Relaxed structures: P-421c Pd4Se(100) on I4/mmm HfH2(101)

2 cells of Pd4Se(100) on 6 of HfH2(101), with [001] along [10-1]; the film is strained by −1.5% and −2.8% in the plane and +2.8% along its normal. The learned potential PET-MAD placed the film on the substrate, for up to three pairs of terminations. DFT then relaxed up to 6 Å on each side of the interface, with the rest of the substrate held and the rest of the film rigid, and the same atoms of each slab alone.

The interface (48 H, 24 Hf, 40 Pd and 10 Se atoms), relaxed in r2SCAN+rVV10:
122
Lattice="-4.6813 2.9256 0 -5.4853 -8.7769 0 0 0 38.4" pbc="T T F"
H -9.177 -4.435 7.348
H -5.922 -4.435 7.348
H -7.349 -1.51 7.348
H -4.094 -1.51 7.348
H -5.52 1.416 7.348
H -2.265 1.416 7.348
Hf -6.096 -6.366 8.159
Hf -7.522 -3.441 8.159
Hf -4.267 -3.441 8.159
Hf -5.694 -0.515 8.159
Hf -2.439 -0.515 8.159
Hf -3.865 2.41 8.159
H -7.742 -5.34 8.845
H -4.487 -5.34 8.845
H -5.913 -2.415 8.845
H -2.658 -2.415 8.845
H -4.085 0.511 8.845
H -0.83 0.511 8.845
H -6.327 -6.221 10.176
H -7.753 -3.295 10.176
H -4.498 -3.295 10.176
H -5.925 -0.37 10.176
H -2.67 -0.37 10.176
H -4.096 2.556 10.176
Hf -7.956 -5.203 10.912
Hf -4.701 -5.203 10.912
Hf -6.128 -2.277 10.912
Hf -2.873 -2.277 10.912
Hf -4.299 0.648 10.912
Hf -1.044 0.648 10.912
H -4.897 -7.113 11.581
H -6.324 -4.187 11.581
H -3.069 -4.187 11.581
H -4.495 -1.261 11.581
H -1.241 -1.261 11.581
H -2.667 1.664 11.581
H -6.717 -8.001 12.942
H -8.133 -5.069 12.941
H -4.895 -5.092 12.938
H -6.316 -2.158 12.945
H -3.035 -2.154 12.926
H -4.475 0.753 12.935
Hf -8.36 -6.963 13.609
Hf -5.099 -6.991 13.623
Hf -6.508 -4.056 13.642
Hf -3.294 -4.049 13.603
Hf -4.674 -1.168 13.625
Hf -1.41 -1.127 13.619
H -6.698 -5.986 14.33
H -8.126 -3.052 14.302
H -6.287 -0.151 14.255
H -3.023 -0.122 14.285
H -9.948 -5.972 14.366
H -4.873 -3.058 14.371
H -8.425 -6.91 15.639
H -6.549 -3.99 15.642
H -3.414 -3.997 15.625
H -1.456 -1.067 15.64
H -5.17 -6.981 15.654
H -4.768 -1.147 15.669
Hf -6.433 -0.11 16.261
Hf -3.072 -0.048 16.325
Hf -6.758 -5.943 16.414
Hf -8.208 -2.998 16.353
Hf -9.991 -5.937 16.583
Hf -4.949 -3.044 16.705
H -3.278 -1.988 16.849
H -4.724 0.871 16.819
H -6.943 -7.85 16.884
H -5.115 -4.963 16.852
H -8.36 -4.919 16.868
H -6.572 -1.972 16.864
Pd -7.002 -4.223 18.464
Pd -2.635 -1.46 18.543
Pd -4.891 0.152 18.477
Pd -2.904 -4.326 18.581
Pd -8.032 -7.069 18.7
Pd -5.092 -6.22 18.684
Pd -0.462 -0.035 19.123
Pd -4.94 -2.774 19.446
Se -8.579 -5.116 20.283
Se -5.929 -0.761 20.462
Pd -3.394 -0.31 20.871
Pd -6.189 -4.824 20.97
Pd -8.241 -2.851 21.196
Pd -5.528 1.441 21.463
Pd -5.865 -7.462 21.697
Pd -3.208 -3.002 21.693
Pd -8.479 -6.5 22.264
Pd -5.78 -2.167 22.364
Se -4.817 -4.398 22.938
Se -2.096 0.061 22.944
Pd -7.221 -4.49 23.631
Pd -4.469 -0.128 23.621
Pd -5.158 -6.438 24.182
Pd -2.416 -2.049 24.182
Pd -7.573 -1.874 24.406
Pd -4.83 2.514 24.406
Pd -7.691 -7.28 24.953
Pd -4.949 -2.892 24.953
Se -8.565 -5.079 25.644
Se -5.823 -0.691 25.644
Pd -6.198 -4.887 26.354
Pd -3.456 -0.499 26.354
Pd -8.243 -2.996 26.884
Pd -5.501 1.392 26.884
Pd -5.857 -7.556 27.087
Pd -3.114 -3.167 27.087
Pd -8.432 -6.501 27.62
Pd -5.689 -2.113 27.62
Se -4.848 -4.391 28.356
Se -2.106 -0.003 28.356
Pd -7.164 -4.49 29.154
Pd -4.422 -0.102 29.154
Pd -5.101 -6.455 29.6
Pd -2.358 -2.066 29.6
Pd -7.56 -1.818 29.802
Pd -4.817 2.571 29.802
Pd -7.679 -7.174 30.199
Pd -4.937 -2.785 30.199
Se -8.562 -5.08 31.072
Se -5.82 -0.691 31.072

The strained slab of P-421c Pd4Se(100) alone (40 Pd and 10 Se atoms), relaxed in r2SCAN+rVV10:
50
Lattice="-4.6813 2.9256 0 -5.4853 -8.7769 0 0 0 25.92" pbc="T T F"
Pd -7.029 -4.484 6.621
Pd -4.285 -0.095 6.621
Pd -5.136 -6.374 7.245
Pd -2.394 -1.987 7.246
Pd -7.65 -1.868 7.364
Pd -4.908 2.52 7.364
Pd -7.701 -7.369 7.64
Pd -4.959 -2.981 7.639
Se -8.494 -5.187 8.341
Se -5.75 -0.799 8.34
Pd -6.165 -4.846 9.223
Pd -3.421 -0.457 9.223
Pd -8.261 -3.077 9.749
Pd -5.518 1.311 9.749
Pd -5.858 -7.544 9.883
Pd -3.116 -3.156 9.882
Pd -8.463 -6.496 10.461
Pd -5.72 -2.108 10.461
Se -4.799 -4.345 11.165
Se -2.056 0.043 11.166
Pd -7.162 -4.541 11.88
Pd -4.419 -0.152 11.88
Pd -5.116 -6.457 12.389
Pd -2.373 -2.068 12.389
Pd -7.531 -1.893 12.613
Pd -4.788 2.495 12.613
Pd -7.649 -7.299 13.16
Pd -4.906 -2.911 13.16
Se -8.523 -5.098 13.851
Se -5.78 -0.71 13.851
Pd -6.156 -4.906 14.56
Pd -3.413 -0.518 14.56
Pd -8.201 -3.015 15.09
Pd -5.458 1.373 15.09
Pd -5.814 -7.575 15.293
Pd -3.072 -3.186 15.293
Pd -8.39 -6.52 15.826
Pd -5.647 -2.131 15.826
Se -4.806 -4.41 16.562
Se -2.063 -0.022 16.562
Pd -7.122 -4.509 17.36
Pd -4.379 -0.121 17.36
Pd -5.059 -6.474 17.807
Pd -2.316 -2.085 17.807
Pd -7.518 -1.837 18.008
Pd -4.775 2.552 18.008
Pd -7.637 -7.192 18.405
Pd -4.894 -2.804 18.405
Se -8.52 -5.099 19.278
Se -5.777 -0.71 19.278

The interface (48 H, 24 Hf, 40 Pd and 10 Se atoms), relaxed in r2SCAN+rVV10:
122
Lattice="-4.6813 2.9256 0 -5.4853 -8.7769 0 0 0 38.4" pbc="T T F"
H -9.177 -4.435 7.431
H -5.922 -4.435 7.431
H -7.349 -1.51 7.431
H -4.094 -1.51 7.431
H -5.52 1.416 7.431
H -2.265 1.416 7.431
Hf -6.096 -6.366 8.242
Hf -7.522 -3.441 8.242
Hf -4.267 -3.441 8.242
Hf -5.694 -0.515 8.242
Hf -2.439 -0.515 8.242
Hf -3.865 2.41 8.242
H -7.742 -5.34 8.928
H -4.487 -5.34 8.928
H -5.913 -2.415 8.928
H -2.658 -2.415 8.928
H -4.085 0.511 8.928
H -0.83 0.511 8.928
H -6.327 -6.221 10.259
H -7.753 -3.295 10.259
H -4.498 -3.295 10.259
H -5.925 -0.37 10.259
H -2.67 -0.37 10.259
H -4.096 2.556 10.259
Hf -7.956 -5.203 10.995
Hf -4.701 -5.203 10.995
Hf -6.128 -2.277 10.995
Hf -2.873 -2.277 10.995
Hf -4.299 0.648 10.995
Hf -1.044 0.648 10.995
H -4.897 -7.113 11.664
H -6.324 -4.187 11.664
H -3.069 -4.187 11.664
H -4.495 -1.261 11.664
H -1.241 -1.261 11.664
H -2.667 1.664 11.664
H -8.137 -5.084 13.031
H -4.878 -5.077 13.024
H -6.323 -2.176 13.029
H -3.07 -2.168 13.033
H -1.213 0.748 13.012
H -4.465 0.76 13.015
Hf -8.317 -6.997 13.697
Hf -5.1 -6.972 13.697
Hf -6.52 -4.074 13.731
Hf -3.261 -4.063 13.73
Hf -1.436 -1.168 13.695
Hf -4.724 -1.137 13.697
H -4.45 2.781 14.329
H -6.692 -5.986 14.436
H -8.121 -3.067 14.43
H -4.863 -3.051 14.428
H -3.041 -0.168 14.371
H -6.312 -0.14 14.466
H -8.377 -6.945 15.704
H -5.204 -6.912 15.721
H -3.293 -4.032 15.735
H -1.476 -1.172 15.688
H -4.816 -1.087 15.721
H -6.614 -4.058 15.752
Hf -4.544 2.824 16.349
Hf -3.092 -0.14 16.421
Hf -4.939 -3.072 16.498
Hf -8.219 -2.978 16.514
H -3.215 -2.081 16.473
Hf -6.808 -5.944 16.688
Hf -6.305 -0.112 16.818
H -6.521 -2.058 16.885
H -4.636 0.904 16.878
H -1.452 0.883 16.914
H -8.462 -4.927 17.04
H -5.143 -4.943 17.063
Pd -1.44 -0.582 18.491
Pd -4.851 -7.271 18.634
Se -4.442 -1.426 18.612
Pd -3.42 -3.959 18.679
Pd -3.419 1.58 18.657
Pd -6.772 -3.553 18.774
Se -6.852 -5.992 19.384
Pd -5.862 0.146 19.958
Pd -3.126 -0.758 20.544
Pd -4.898 -5.308 20.607
Se -7.175 -2.362 21.021
Se -4.532 2.136 20.957
Pd -6.349 -7.46 21.677
Pd -3.463 -3.139 21.777
Pd -8.33 -5.427 22.32
Pd -5.503 -1.143 22.368
Pd -6.021 -3.843 22.608
Pd -3.433 0.71 22.697
Pd -1.356 -1.307 22.845
Pd -3.945 -5.764 23.135
Se -6.338 -5.971 23.756
Se -3.568 -1.546 23.789
Pd -5.465 -8.153 24.474
Pd -2.722 -3.765 24.474
Pd -8.084 -7.138 25.022
Pd -5.342 -2.75 25.022
Pd -7.605 -4.383 25.246
Pd -4.863 0.005 25.246
Pd -4.989 -5.396 25.794
Pd -2.246 -1.007 25.794
Se -7.299 -2.267 26.464
Se -4.556 2.121 26.464
Pd -6.258 -7.361 27.203
Pd -3.516 -2.972 27.203
Pd -8.358 -5.494 27.763
Pd -5.615 -1.106 27.763
Pd -6.085 -3.921 27.881
Pd -3.343 0.467 27.881
Pd -3.977 -5.685 28.418
Pd -1.234 -1.297 28.418
Se -6.355 -6.013 29.308
Se -3.612 -1.624 29.308
Pd -5.518 -8.176 30.018
Pd -2.775 -3.787 30.018
Pd -5.516 -2.724 30.274
Pd -2.774 1.665 30.274
Pd -7.653 -4.285 30.43
Pd -4.91 0.103 30.43
Pd -4.833 -5.322 30.999
Pd -2.09 -0.934 30.999

The strained slab of P-421c Pd4Se(100) alone (40 Pd and 10 Se atoms), relaxed in r2SCAN+rVV10:
50
Lattice="-4.6813 2.9256 0 -5.4853 -8.7769 0 0 0 25.92" pbc="T T F"
Se -6.314 -5.929 6.687
Se -3.571 -1.54 6.687
Pd -5.402 -8.036 7.5
Pd -2.66 -3.648 7.5
Pd -8.038 -7.146 7.93
Pd -5.295 -2.758 7.93
Pd -7.535 -4.468 8.215
Pd -4.792 -0.079 8.216
Pd -4.938 -5.418 8.634
Pd -2.196 -1.03 8.634
Se -7.279 -2.326 9.325
Se -4.536 2.062 9.325
Pd -6.217 -7.396 10.106
Pd -3.474 -3.008 10.106
Pd -8.32 -5.507 10.661
Pd -5.577 -1.118 10.661
Pd -6.015 -3.878 10.819
Pd -3.272 0.511 10.819
Pd -3.948 -5.774 11.361
Pd -1.206 -1.386 11.361
Se -6.32 -5.954 12.084
Se -3.577 -1.566 12.084
Pd -5.46 -8.165 12.757
Pd -2.718 -3.776 12.757
Pd -8.08 -7.149 13.305
Pd -5.337 -2.761 13.305
Pd -7.601 -4.394 13.529
Pd -4.858 -0.006 13.529
Pd -4.984 -5.407 14.076
Pd -2.242 -1.018 14.076
Se -7.295 -2.278 14.747
Se -4.552 2.11 14.747
Pd -6.254 -7.372 15.485
Pd -3.511 -2.983 15.485
Pd -8.354 -5.505 16.045
Pd -5.611 -1.117 16.045
Pd -6.081 -3.932 16.163
Pd -3.338 0.456 16.163
Pd -3.973 -5.696 16.701
Pd -1.23 -1.308 16.701
Se -6.351 -6.024 17.59
Se -3.608 -1.635 17.59
Pd -5.514 -8.187 18.301
Pd -2.771 -3.798 18.301
Pd -5.512 -2.735 18.556
Pd -2.769 1.654 18.556
Pd -7.649 -4.296 18.713
Pd -4.906 0.092 18.713
Pd -4.829 -5.333 19.281
Pd -2.086 -0.945 19.281
